Computed properties of Cs2AgAuTiS4 (C222)

This crystal was modelled from K2Ag2TiS4 (C222; itself a constructed crystal) by replacing K by Cs, then replacing 50% of the Ag by Au in an ordered pattern.

Method
Structure relaxed by r2SCAN in our DFT code. Also run on that structure: the hybrid HSE06 (Quantum ESPRESSO). Relaxed separately: PBEsol (our DFT code) and the machine-learned potential PET-MAD-S 1.6.

Computing times, on virtual CPUs of a shared AMD EPYC server
Method | k-points | One run
r2SCAN (our DFT code) | 4×4×4 | 57 s on 1 CPU
PBEsol (our DFT code) | 4×4×4 | 28 s on 1 CPU
rSCAN (GPAW) | 4×4×4 | not given
TASK (GPAW) | 4×4×4 | not given
HSE06 (Quantum ESPRESSO) | 3×3×2 | not given
HISS (our DFT code) | 3×3×2 | 60 s on 1 CPU
PET-MAD-S 1.6 | n/a | under 1 s on 1 CPU
PBEsol+DMFT (w2dynamics) | 6×6×6 | not given
One run is the wall time to compute the 9-atom cell from scratch, at fixed geometry with those k-points, plus any analysis of its bands, orbitals and charges, which differs between methods. DMFT's k-points and times are for primitive cells, which can have fewer atoms, and one run covers its bands and all the iterations of its loop.

The HSE06 k-mesh misses a band edge, which was reached by a step of 0.33 eV along the r2SCAN bands. The formation energy's elemental references include the S8 molecule.

Structure
The crystal is orthorhombic, C222 (No. 21), with a = 5.942 Å, b = 13.902 Å, c = 6.075 Å. Its sites are S 8l (0.219, 0.5988, 0.215); Cs 4k (1/4, 1/4, 0.267); Ti 2b (0, 1/2, 0); Au 2a (0, 0, 0); Ag 2c (0, 1/2, 1/2).

Properties
Property | r2SCAN | HSE06 | PBEsol | PET-MAD-S 1.6
Band gap (eV) | 1.57 | 2.18 | 1.27 | n/a
Formation energy (eV/atom) | −1.161 | n/a | −1.022 | −1.162
Volume per atom (Å³) | 27.88 | n/a | 26.43 | 27.74
Mean static permittivity | 9.0 | n/a | 9.8 | n/a
Bulk modulus (GPa) | n/a | n/a | 31 | 27
Harmonic-mean electron mass (m_e) | 0.692 | n/a | 0.598 | n/a
Harmonic-mean hole mass (m_e) | 0.76 | n/a | 0.75 | n/a
Mean electronic permittivity | 4.94 | n/a | 5.69 | n/a

In r2SCAN the gap is indirect. Dynamical mean-field theory (PBEsol+DMFT in w2dynamics; U = 3.7 eV and J = 0.57 eV on Ti d; a static U of 3 eV on S p) describes the paramagnet at 600 K. Such results depend on U and J, and a gap is typically 0.6 eV off. The paramagnet is an insulator, whose states are 2% Ti d just below the gap and 71% just above. It has a gap of about 1.4 eV and no large unscreened d moment.

Stability
At 0 K, r2SCAN finds no imaginary vibration at the zone centre.